Relaxed structures from a DFT study of Ni-Si divacancy in Ni2Si (Pnma)

They can include metastable forms and reference structures, such as a clean host or a free molecule. Learned potentials proposed many of the starting structures, and made any amorphous part.

A periodic cell (Ni95Si47), relaxed in r2SCAN:
142
Lattice="9.8632 0 7.0088 9.8632 0 -7.0088 0 11.0927 -7.0088" pbc="T T T"
Ni 10.074 10.168 -12.582
Ni 9.023 8.318 -10.931
Ni 10.71 6.476 -10.096
Ni 5.767 10.168 -10.098
Ni 10.698 10.181 -10.109
Si 13.375 10.276 -9.796
Si 8.441 6.467 -9.712
Si 8.435 10.175 -9.695
Ni 7.183 8.314 -9.077
Ni 12.13 8.36 -9.086
Ni 14.592 8.311 -8.457
Ni 9.644 4.607 -8.449
Ni 4.717 8.313 -8.448
Ni 9.655 8.344 -8.449
Si 10.919 2.77 -7.801
Si 5.982 6.47 -7.814
Si 10.885 6.48 -7.814
Si 5.941 10.17 -7.808
Si 10.925 10.2 -7.832
Si 15.828 10.174 -7.814
Ni 13.194 10.178 -7.464
Ni 8.181 2.771 -7.436
Ni 8.251 6.475 -7.426
Ni 13.156 6.474 -7.435
Ni 3.323 10.18 -7.408
Ni 8.206 10.177 -7.414
Ni 18.097 10.175 -7.429
Ni 6.561 4.61 -6.597
Ni 11.462 4.634 -6.582
Ni 6.562 8.321 -6.592
Ni 11.492 8.339 -6.604
Ni 16.439 8.323 -6.596
Si 8.821 0.934 -6.194
Si 8.833 4.614 -6.205
Si 13.736 4.625 -6.182
Si 3.88 8.31 -6.205
Si 8.823 8.335 -6.2
Si 13.761 8.328 -6.216
Ni 10.08 2.77 -5.563
Ni 5.145 6.467 -5.578
Ni 10.073 6.488 -5.564
Ni 15.005 6.481 -5.586
Ni 10.072 10.187 -5.584
Ni 15.016 10.172 -5.576
Ni 5.125 10.158 -5.543
Ni 12.551 2.747 -4.98
Ni 2.679 6.479 -4.951
Ni 12.538 6.481 -4.967
Ni 2.672 10.179 -4.952
Ni 12.548 10.157 -4.961
Ni 7.627 2.777 -4.926
Ni 17.466 6.45 -4.94
Ni 7.617 6.46 -4.938
Ni 7.581 10.239 -4.913
Ni 17.481 10.171 -4.936
Si 6.36 0.926 -4.31
Si 11.335 0.952 -4.265
Si 6.35 4.621 -4.314
Si 11.389 4.582 -4.261
Si 16.175 4.601 -4.301
Si 1.43 8.322 -4.315
Si 6.376 8.319 -4.314
Si 11.288 8.324 -4.316
Si 16.224 8.316 -4.315
Ni 9.039 0.924 -3.912
Ni 4.078 4.621 -3.931
Ni 9.074 4.62 -3.926
Ni 13.905 4.59 -3.91
Ni 4.087 8.345 -3.923
Ni 9.015 8.332 -3.924
Ni 13.955 8.315 -3.924
Ni 5.764 2.773 -3.08
Ni 10.69 2.768 -3.073
Ni 15.536 2.81 -3.061
Ni 5.76 6.473 -3.093
Ni 10.722 6.459 -3.099
Ni 15.616 6.469 -3.091
Ni 5.774 10.138 -3.079
Ni 10.71 10.167 -3.087
Si 3.487 2.773 -2.702
Si 8.438 2.774 -2.685
Si 18.289 2.769 -2.7
Si 13.341 6.443 -2.719
Si 3.489 6.484 -2.709
Si 8.458 6.46 -2.702
Si 8.432 10.184 -2.701
Si 13.358 10.17 -2.697
Ni 17.025 0.939 -2.119
Ni 2.249 4.625 -2.058
Ni 7.184 4.628 -2.071
Ni 17.05 4.637 -2.067
Ni 7.201 8.301 -2.059
Ni 12.121 8.313 -2.068
Ni 2.247 0.924 -2.047
Ni 7.172 0.923 -2.046
Ni 12.104 0.931 -2.041
Ni 12.131 4.587 -2.028
Ni 14.573 0.855 -1.572
Ni 14.592 4.672 -1.478
Ni 4.703 0.92 -1.444
Ni 9.635 0.951 -1.394
Ni 4.714 4.636 -1.439
Ni 9.649 4.577 -1.418
Ni 9.66 8.317 -1.446
Si 5.922 2.771 -0.795
Si 11.026 2.764 -0.835
Si 15.741 2.761 -0.832
Si 10.902 6.437 -0.821
Si 5.978 6.474 -0.81
Si 10.914 10.174 -0.8
Ni 13.289 2.752 -0.508
Ni 3.328 2.769 -0.407
Ni 8.17 2.768 -0.404
Ni 8.249 6.46 -0.42
Ni 13.167 6.461 -0.428
Ni 11.545 0.931 0.427
Ni 16.42 0.932 0.403
Ni 6.548 4.625 0.422
Ni 11.523 4.607 0.422
Ni 11.474 8.301 0.406
Ni 1.651 0.924 0.451
Ni 6.497 0.919 0.456
Si 8.769 0.932 0.832
Si 13.816 0.932 0.753
Si 8.806 4.601 0.813
Si 13.791 4.601 0.77
Si 8.84 8.315 0.8
Si 3.911 0.933 0.917
Ni 10.075 2.764 1.406
Ni 10.074 6.448 1.438
Ni 5.134 2.786 1.465
Ni 15.03 2.769 1.457
Ni 12.555 2.78 2.027
Ni 7.572 2.716 2.104
Si 6.046 0.949 2.74
Si 11.331 0.929 2.703
Si 11.3 4.617 2.698
Ni 9.084 0.932 3.093
Ni 13.939 0.927 3.071
Ni 9.026 4.606 3.083
Ni 10.71 2.776 3.924
Ni 9.645 0.934 5.59

A periodic cell (Ni95Si47), relaxed in r2SCAN:
142
Lattice="9.8632 0 7.0088 9.8632 0 -7.0088 0 11.0927 -7.0088" pbc="T T T"
Ni 10.08 10.185 -12.59
Ni 9.027 8.321 -10.932
Ni 10.718 6.481 -10.096
Ni 5.779 10.169 -10.085
Ni 10.678 10.179 -10.098
Si 13.457 10.275 -9.787
Si 8.449 6.473 -9.706
Si 8.413 10.171 -9.704
Ni 7.182 8.307 -9.074
Ni 12.137 8.375 -9.085
Ni 9.655 4.618 -8.454
Ni 4.715 8.319 -8.44
Ni 9.655 8.339 -8.447
Ni 14.591 8.306 -8.45
Si 10.917 2.759 -7.813
Si 5.978 6.473 -7.814
Si 10.887 6.482 -7.815
Si 5.93 10.181 -7.779
Si 10.925 10.183 -7.82
Si 15.821 10.177 -7.844
Ni 13.203 10.176 -7.457
Ni 8.236 2.777 -7.439
Ni 8.253 6.482 -7.421
Ni 13.15 6.474 -7.431
Ni 3.319 10.189 -7.407
Ni 8.198 10.176 -7.429
Ni 18.1 10.165 -7.439
Ni 6.559 4.619 -6.594
Ni 11.473 4.622 -6.595
Ni 6.564 8.316 -6.586
Ni 11.499 8.332 -6.596
Ni 16.423 8.323 -6.594
Si 8.798 0.925 -6.211
Si 8.833 4.621 -6.208
Si 13.736 4.627 -6.207
Si 3.872 8.315 -6.206
Si 8.82 8.347 -6.191
Si 13.767 8.321 -6.212
Ni 10.08 2.757 -5.581
Ni 5.143 6.477 -5.571
Ni 10.074 6.484 -5.566
Ni 15.006 6.465 -5.571
Ni 10.078 10.203 -5.592
Ni 15.01 10.161 -5.567
Ni 5.126 10.106 -5.536
Ni 7.6 10.191 -4.978
Ni 12.543 10.166 -4.951
Ni 12.551 2.747 -4.926
Ni 7.611 2.777 -4.948
Ni 2.679 6.478 -4.946
Ni 7.609 6.479 -4.937
Ni 12.542 6.463 -4.946
Ni 17.472 6.463 -4.937
Ni 2.688 10.194 -4.925
Ni 17.475 10.165 -4.948
Si 6.373 0.924 -4.296
Si 11.265 0.924 -4.312
Si 6.359 4.626 -4.308
Si 11.299 4.609 -4.309
Si 16.238 4.594 -4.293
Si 1.435 8.333 -4.309
Si 6.375 8.348 -4.293
Si 11.29 8.326 -4.312
Si 16.222 8.316 -4.308
Ni 9.002 0.924 -3.918
Ni 4.088 4.624 -3.92
Ni 9.027 4.62 -3.924
Ni 13.962 4.593 -3.921
Ni 4.099 8.349 -3.921
Ni 9.024 8.329 -3.915
Ni 13.951 8.317 -3.919
Ni 15.704 2.729 -3.105
Ni 5.779 2.772 -3.076
Ni 10.679 2.762 -3.09
Ni 5.761 6.482 -3.09
Ni 10.718 6.461 -3.087
Ni 15.624 6.46 -3.09
Ni 5.842 10.213 -3.106
Ni 10.667 10.168 -3.084
Si 13.456 2.666 -2.778
Si 18.22 2.744 -2.743
Si 3.505 2.771 -2.69
Si 8.413 2.77 -2.695
Si 3.492 6.489 -2.703
Si 8.449 6.468 -2.698
Si 13.355 6.453 -2.703
Si 8.357 10.198 -2.742
Si 13.368 10.171 -2.69
Ni 2.239 0.925 -2.07
Ni 12.106 0.924 -2.09
Ni 2.251 4.619 -2.068
Ni 7.182 4.635 -2.065
Ni 12.137 4.566 -2.076
Ni 12.114 8.323 -2.068
Ni 7.166 0.924 -2.021
Ni 17.049 0.925 -2.001
Ni 17.059 4.643 -2.049
Ni 7.196 8.299 -2.049
Ni 14.555 0.924 -1.557
Ni 4.693 0.924 -1.449
Ni 9.64 0.925 -1.401
Ni 4.715 4.622 -1.432
Ni 9.655 4.602 -1.438
Ni 14.591 4.636 -1.441
Ni 9.655 8.323 -1.445
Si 5.929 2.761 -0.77
Si 10.925 2.759 -0.812
Si 15.821 2.765 -0.835
Si 5.978 6.469 -0.805
Si 10.887 6.46 -0.806
Si 10.917 10.183 -0.804
Ni 3.319 2.753 -0.398
Ni 8.197 2.766 -0.42
Ni 13.203 2.766 -0.448
Ni 8.253 6.46 -0.412
Ni 13.15 6.468 -0.422
Ni 1.716 0.925 0.447
Ni 11.55 0.924 0.418
Ni 16.386 0.924 0.417
Ni 6.563 4.625 0.423
Ni 11.499 4.61 0.413
Ni 11.473 8.319 0.414
Ni 6.431 0.925 0.512
Si 8.693 0.924 0.839
Si 13.806 0.924 0.785
Si 8.82 4.595 0.818
Si 13.768 4.621 0.797
Si 8.833 8.321 0.801
Si 3.998 0.924 0.958
Ni 10.078 2.739 1.416
Ni 15.01 2.781 1.442
Ni 10.074 6.457 1.443
Ni 5.126 2.835 1.474
Ni 7.6 2.751 2.03
Ni 12.543 2.776 2.058
Si 11.29 0.925 2.698
Si 11.29 4.616 2.697
Ni 9.037 0.925 3.079
Ni 13.955 0.924 3.081
Ni 9.024 4.613 3.093
Ni 10.667 2.774 3.924
Ni 9.655 0.925 5.58

A periodic cell (Ni95Si47), relaxed in r2SCAN:
142
Lattice="9.8632 0 7.0088 9.8632 0 -7.0088 0 11.0927 -7.0088" pbc="T T T"
Ni 10.077 10.156 -12.578
Ni 9.027 8.318 -10.934
Ni 10.705 6.471 -10.098
Ni 5.76 10.163 -10.097
Ni 10.706 10.176 -10.103
Si 8.439 6.468 -9.712
Si 8.448 10.177 -9.703
Si 13.388 10.209 -9.712
Ni 7.187 8.318 -9.084
Ni 12.125 8.338 -9.079
Ni 4.717 8.313 -8.453
Ni 14.587 8.344 -8.46
Ni 9.641 4.605 -8.443
Ni 9.66 8.336 -8.449
Si 10.909 2.769 -7.809
Si 5.978 6.463 -7.815
Si 10.892 6.468 -7.812
Si 5.959 10.164 -7.813
Si 10.951 10.198 -7.832
Si 15.769 10.242 -7.822
Ni 8.178 2.764 -7.433
Ni 8.247 6.469 -7.427
Ni 13.167 6.477 -7.432
Ni 3.306 10.17 -7.423
Ni 8.225 10.172 -7.43
Ni 13.224 10.201 -7.436
Ni 18.075 10.179 -7.429
Ni 6.559 4.595 -6.607
Ni 11.484 4.623 -6.58
Ni 6.57 8.312 -6.598
Ni 11.483 8.325 -6.598
Ni 16.418 8.346 -6.612
Si 8.851 0.93 -6.204
Si 8.82 4.608 -6.203
Si 13.758 4.624 -6.187
Si 3.896 8.31 -6.209
Si 8.838 8.325 -6.205
Si 13.755 8.331 -6.212
Ni 10.08 2.777 -5.563
Ni 5.148 6.455 -5.582
Ni 10.075 6.468 -5.563
Ni 15.007 6.489 -5.584
Ni 5.144 10.151 -5.568
Ni 10.079 10.192 -5.594
Ni 15.012 10.185 -5.58
Ni 12.551 2.766 -4.993
Ni 2.677 6.474 -4.952
Ni 12.541 6.474 -4.961
Ni 7.63 2.768 -4.916
Ni 7.618 6.457 -4.939
Ni 17.463 6.454 -4.942
Ni 2.687 10.169 -4.948
Ni 7.604 10.187 -4.948
Ni 12.537 10.154 -4.95
Ni 17.482 10.177 -4.927
Si 6.344 0.926 -4.291
Si 11.384 0.953 -4.257
Si 6.352 4.615 -4.322
Si 11.383 4.587 -4.259
Si 16.168 4.608 -4.299
Si 1.436 8.321 -4.31
Si 6.367 8.313 -4.319
Si 11.284 8.321 -4.315
Si 16.222 8.319 -4.325
Ni 9.074 0.922 -3.923
Ni 13.934 0.977 -3.884
Ni 4.079 4.62 -3.938
Ni 9.074 4.618 -3.924
Ni 13.905 4.57 -3.904
Ni 4.094 8.327 -3.926
Ni 9.016 8.325 -3.921
Ni 13.953 8.311 -3.925
Ni 5.757 2.776 -3.079
Ni 10.706 2.766 -3.071
Ni 15.545 2.793 -3.054
Ni 5.763 6.467 -3.094
Ni 10.715 6.459 -3.094
Ni 15.617 6.471 -3.091
Ni 5.777 10.169 -3.089
Ni 10.683 10.171 -3.093
Si 3.481 2.774 -2.711
Si 8.457 2.769 -2.692
Si 18.253 2.769 -2.7
Si 13.347 6.436 -2.717
Si 3.494 6.474 -2.707
Si 8.45 6.46 -2.7
Si 8.406 10.181 -2.699
Si 13.352 10.166 -2.702
Ni 2.239 0.924 -2.064
Ni 7.183 0.924 -2.06
Ni 2.243 4.621 -2.066
Ni 7.187 4.622 -2.073
Ni 17.046 4.634 -2.075
Ni 7.187 8.307 -2.075
Ni 12.114 8.309 -2.073
Ni 12.133 0.917 -2.034
Ni 16.979 0.931 -2.021
Ni 12.136 4.59 -2.019
Ni 14.596 4.657 -1.474
Ni 4.71 0.915 -1.445
Ni 9.651 0.951 -1.405
Ni 4.713 4.632 -1.447
Ni 9.655 4.585 -1.419
Ni 9.648 8.32 -1.436
Si 15.718 2.704 -0.827
Si 5.93 2.773 -0.795
Si 11.053 2.763 -0.838
Si 5.961 6.482 -0.812
Si 10.904 6.451 -0.816
Si 10.899 10.171 -0.809
Ni 13.323 2.748 -0.505
Ni 3.32 2.771 -0.421
Ni 8.183 2.774 -0.422
Ni 8.231 6.466 -0.421
Ni 13.169 6.462 -0.428
Ni 1.619 0.919 0.433
Ni 6.529 0.921 0.435
Ni 11.569 0.933 0.418
Ni 6.541 4.628 0.419
Ni 11.504 4.62 0.425
Ni 11.49 8.312 0.411
Ni 16.443 0.93 0.45
Si 3.897 0.925 0.836
Si 8.797 0.933 0.808
Si 13.827 0.943 0.772
Si 8.817 4.613 0.804
Si 13.775 4.598 0.768
Si 8.812 8.323 0.802
Ni 10.082 2.759 1.393
Ni 15.028 2.767 1.45
Ni 10.068 6.472 1.436
Ni 5.142 2.776 1.474
Ni 12.546 2.782 2.031
Ni 7.598 2.78 2.061
Si 11.294 0.93 2.69
Si 6.321 0.954 2.739
Si 11.293 4.614 2.698
Ni 9.011 0.933 3.09
Ni 13.925 0.926 3.081
Ni 9.025 4.612 3.084
Ni 10.677 2.769 3.919
Ni 9.635 0.931 5.571

A periodic cell (Ni95Si47), relaxed in r2SCAN:
142
Lattice="9.8632 0 7.0088 9.8632 0 -7.0088 0 11.0927 -7.0088" pbc="T T T"
Ni 10.091 10.189 -12.596
Ni 9.009 8.33 -10.926
Ni 10.694 6.458 -10.085
Ni 5.753 10.178 -10.079
Ni 10.746 10.196 -10.13
Si 13.337 10.242 -9.81
Si 8.423 6.467 -9.717
Si 8.476 10.205 -9.7
Ni 7.192 8.338 -9.082
Ni 12.129 8.343 -9.085
Ni 9.663 4.574 -8.457
Ni 4.733 8.266 -8.455
Ni 9.655 8.351 -8.456
Ni 14.592 8.301 -8.448
Si 6.014 6.453 -7.828
Si 10.86 6.477 -7.809
Si 5.885 10.18 -7.774
Si 10.92 10.184 -7.828
Si 15.806 10.184 -7.832
Si 10.959 2.684 -7.743
Ni 13.209 10.188 -7.466
Ni 8.213 2.76 -7.425
Ni 8.281 6.468 -7.43
Ni 13.129 6.494 -7.436
Ni 3.335 10.131 -7.413
Ni 8.174 10.174 -7.42
Ni 18.076 10.182 -7.425
Ni 6.579 4.605 -6.593
Ni 11.454 4.625 -6.601
Ni 6.587 8.291 -6.61
Ni 11.485 8.34 -6.599
Ni 16.442 8.337 -6.593
Si 8.803 0.925 -6.192
Si 8.851 4.609 -6.209
Si 13.725 4.666 -6.212
Si 3.862 8.276 -6.212
Si 8.829 8.344 -6.203
Si 13.754 8.335 -6.21
Ni 10.091 2.753 -5.587
Ni 5.148 6.451 -5.593
Ni 10.073 6.487 -5.552
Ni 15.011 6.492 -5.593
Ni 10.064 10.186 -5.573
Ni 15.018 10.174 -5.571
Ni 5.154 10.036 -5.546
Ni 12.531 2.89 -4.962
Ni 7.615 6.463 -4.954
Ni 17.478 6.479 -4.954
Ni 2.668 10.052 -4.962
Ni 12.547 10.156 -4.959
Ni 7.624 2.738 -4.916
Ni 2.678 6.455 -4.94
Ni 12.542 6.487 -4.94
Ni 17.487 10.205 -4.916
Ni 7.57 10.287 -4.897
Si 11.531 0.925 -4.487
Si 6.324 0.925 -4.309
Si 6.37 4.606 -4.309
Si 16.257 4.611 -4.326
Si 11.261 4.652 -4.307
Si 1.397 8.29 -4.307
Si 6.394 8.331 -4.326
Si 11.282 8.334 -4.306
Si 16.233 8.337 -4.309
Ni 9.187 0.925 -3.96
Ni 4.1 4.609 -3.919
Ni 9.009 4.612 -3.918
Ni 13.975 4.644 -3.917
Ni 4.112 8.298 -3.917
Ni 9.005 8.347 -3.925
Ni 13.963 8.333 -3.919
Ni 10.746 2.746 -3.121
Ni 5.753 2.764 -3.07
Ni 15.597 2.801 -3.085
Ni 5.792 6.473 -3.102
Ni 10.694 6.484 -3.076
Ni 15.655 6.469 -3.102
Ni 5.733 10.141 -3.085
Ni 10.733 10.174 -3.058
Si 13.337 2.7 -2.801
Si 8.476 2.738 -2.692
Si 18.301 2.742 -2.706
Si 3.48 2.763 -2.672
Si 3.513 6.471 -2.702
Si 8.423 6.475 -2.708
Si 13.376 6.47 -2.702
Si 8.438 10.2 -2.706
Si 13.343 10.179 -2.672
Ni 7.172 0.925 -2.053
Ni 12.078 0.924 -2.055
Ni 17.006 0.925 -2.149
Ni 2.262 4.634 -2.057
Ni 7.192 4.604 -2.073
Ni 12.129 4.599 -2.076
Ni 17.06 4.617 -2.058
Ni 7.197 8.325 -2.059
Ni 12.126 8.309 -2.056
Ni 2.211 0.925 -1.924
Ni 14.538 0.925 -1.63
Ni 4.666 0.925 -1.433
Ni 9.628 0.925 -1.404
Ni 9.655 4.591 -1.447
Ni 14.592 4.641 -1.439
Ni 4.733 4.676 -1.447
Ni 9.663 8.368 -1.448
Si 5.885 2.762 -0.765
Si 10.92 2.758 -0.819
Si 15.806 2.758 -0.823
Si 6.014 6.489 -0.82
Si 10.86 6.465 -0.8
Si 10.959 10.258 -0.734
Ni 13.21 2.754 -0.458
Ni 3.335 2.811 -0.405
Ni 8.174 2.769 -0.411
Ni 13.129 6.449 -0.427
Ni 8.281 6.474 -0.421
Ni 11.516 0.925 0.434
Ni 16.4 0.925 0.395
Ni 11.485 4.602 0.41
Ni 6.586 4.651 0.399
Ni 11.454 8.317 0.408
Ni 6.467 0.925 0.472
Si 8.737 0.925 0.833
Si 13.794 0.925 0.781
Si 8.828 4.598 0.806
Si 13.754 4.607 0.798
Si 8.851 8.333 0.8
Ni 3.805 0.925 1.084
Ni 10.064 2.756 1.436
Ni 15.018 2.769 1.438
Ni 5.155 2.906 1.463
Ni 10.073 6.455 1.457
Ni 12.547 2.786 2.05
Ni 7.57 2.655 2.112
Si 5.705 0.924 2.639
Si 11.372 0.925 2.731
Si 11.282 4.609 2.703
Ni 9.138 0.925 3.089
Ni 13.912 0.925 3.098
Ni 9.005 4.595 3.084
Ni 10.733 2.768 3.951
Ni 9.623 0.925 5.597
